Relaxed structures from a DFT study of SiCl4 adsorbed on a free monolayer of MoS2

They can include metastable forms and reference structures, such as a clean host or a free molecule. Learned potentials proposed many of the starting structures, and made any amorphous part.

A slab (Cl4Mo16S32Si), relaxed in r2SCAN+rVV10 with the first atom held:
53
Lattice="12.6927 0 0 -6.3464 10.9922 0 0 0 24" pbc="T T F"
S 1.587 0.916 5
S 4.761 0.915 4.998
S 7.935 0.914 4.997
S 11.109 0.914 4.999
S 0.002 3.663 5
S 3.175 3.663 4.999
S 6.348 3.663 4.998
S 9.522 3.663 4.999
S -1.585 6.411 5.001
S 1.588 6.41 5
S 4.762 6.41 5
S 7.935 6.411 4.999
S -3.172 9.158 4.999
S 0.002 9.157 4.998
S 3.176 9.158 4.999
S 6.348 9.158 5
Mo 0.001 1.831 6.555
Mo 3.175 1.831 6.555
Mo 6.349 1.83 6.553
Mo 9.522 1.831 6.553
Mo -1.585 4.579 6.556
Mo 1.588 4.579 6.555
Mo 4.762 4.578 6.555
Mo 7.935 4.579 6.553
Mo -3.172 7.327 6.556
Mo 0.002 7.327 6.556
Mo 3.175 7.326 6.555
Mo 6.348 7.326 6.555
Mo -4.758 10.075 6.554
Mo -1.585 10.074 6.553
Mo 1.589 10.074 6.553
Mo 4.762 10.075 6.554
S 1.587 0.914 8.11
S 4.763 0.913 8.107
S 7.937 0.913 8.106
S 11.107 0.915 8.11
S 0.002 3.663 8.111
S 3.175 3.662 8.11
S 6.35 3.662 8.107
S 9.521 3.662 8.11
S -1.585 6.411 8.111
S 1.589 6.41 8.111
S 4.762 6.411 8.11
S 7.934 6.41 8.111
S -3.171 9.16 8.111
S 0.002 9.16 8.11
S 3.175 9.159 8.11
S 6.348 9.159 8.11
Cl 6.491 1.722 11.347
Cl 3.186 1.702 11.374
Cl 4.821 4.573 11.384
Si 4.838 2.66 12.043
Cl 4.858 2.64 14.064

A slab (Cl4Mo16S32Si), relaxed in r2SCAN+rVV10 with the first atom held:
53
Lattice="12.6927 0 0 -6.3464 10.9922 0 0 0 24" pbc="T T F"
S 1.587 0.916 5
S 4.76 0.916 5.001
S 7.933 0.916 5
S 11.106 0.915 5
S 0.001 3.665 5
S 3.174 3.665 5.003
S 6.346 3.665 5.003
S 9.518 3.665 5
S -1.587 6.412 5
S 1.588 6.412 5.003
S 4.76 6.412 5.005
S 7.932 6.412 5.003
S -3.173 9.16 5.001
S 0 9.16 5.001
S 3.173 9.159 5.003
S 6.346 9.159 5.003
Mo 0 1.832 6.554
Mo 3.173 1.832 6.556
Mo 6.347 1.832 6.556
Mo 9.52 1.832 6.554
Mo -1.586 4.58 6.554
Mo 1.587 4.58 6.558
Mo 4.76 4.58 6.559
Mo 7.933 4.58 6.558
Mo -3.173 7.328 6.556
Mo 0 7.328 6.556
Mo 3.173 7.328 6.559
Mo 6.347 7.328 6.559
Mo -4.76 10.076 6.556
Mo -1.587 10.076 6.557
Mo 1.587 10.076 6.556
Mo 4.76 10.076 6.558
S 1.584 0.917 8.11
S 4.76 0.918 8.11
S 7.935 0.917 8.111
S 11.106 0.917 8.111
S -0.001 3.663 8.111
S 3.172 3.663 8.114
S 6.347 3.663 8.114
S 9.521 3.663 8.111
S -1.587 6.409 8.11
S 1.585 6.412 8.114
S 4.76 6.412 8.115
S 7.934 6.412 8.114
S -3.175 9.159 8.11
S 0.001 9.159 8.11
S 3.173 9.161 8.114
S 6.347 9.161 8.114
Cl 3.107 0.039 11.392
Cl 6.412 0.03 11.393
Cl -1.595 8.165 11.388
Si -1.59 10.072 12.064
Cl -1.591 10.068 14.085

A slab (Cl4Mo16S32Si), relaxed in r2SCAN+rVV10 with the first atom held:
53
Lattice="12.6927 0 0 -6.3464 10.9922 0 0 0 24" pbc="T T F"
S 1.587 0.916 5
S 4.761 0.917 4.997
S 7.934 0.917 4.996
S 11.108 0.916 4.999
S 0.001 3.664 5.001
S 3.173 3.665 4.998
S 6.347 3.665 4.997
S 9.522 3.666 4.998
S -1.586 6.413 5.001
S 1.588 6.413 5.001
S 4.761 6.414 4.999
S 7.934 6.414 4.999
S -3.173 9.16 4.999
S 0.001 9.159 4.998
S 3.175 9.16 4.999
S 6.347 9.161 5
Mo 0.001 1.832 6.556
Mo 3.175 1.833 6.553
Mo 6.347 1.833 6.552
Mo 9.52 1.833 6.552
Mo -1.586 4.581 6.556
Mo 1.588 4.58 6.556
Mo 4.761 4.58 6.552
Mo 7.934 4.58 6.552
Mo -3.173 7.329 6.556
Mo 0.001 7.329 6.556
Mo 3.174 7.329 6.556
Mo 6.347 7.328 6.555
Mo -4.758 10.077 6.556
Mo -1.585 10.077 6.552
Mo 1.587 10.077 6.552
Mo 4.76 10.077 6.555
S 1.591 0.918 8.11
S 4.761 0.917 8.108
S 7.933 0.917 8.108
S 11.104 0.918 8.109
S 0.001 3.664 8.112
S 3.176 3.664 8.11
S 6.347 3.664 8.108
S 9.519 3.664 8.109
S -1.586 6.413 8.112
S 1.588 6.413 8.112
S 4.761 6.41 8.109
S 7.933 6.41 8.109
S -3.17 9.163 8.11
S 0.001 9.162 8.109
S 3.171 9.163 8.109
S 6.347 9.161 8.108
Cl 0.009 0.085 11.404
Cl -4.7 8.206 11.406
Cl 4.687 8.225 11.405
Si 6.345 9.17 12.077
Cl 6.344 9.171 14.098
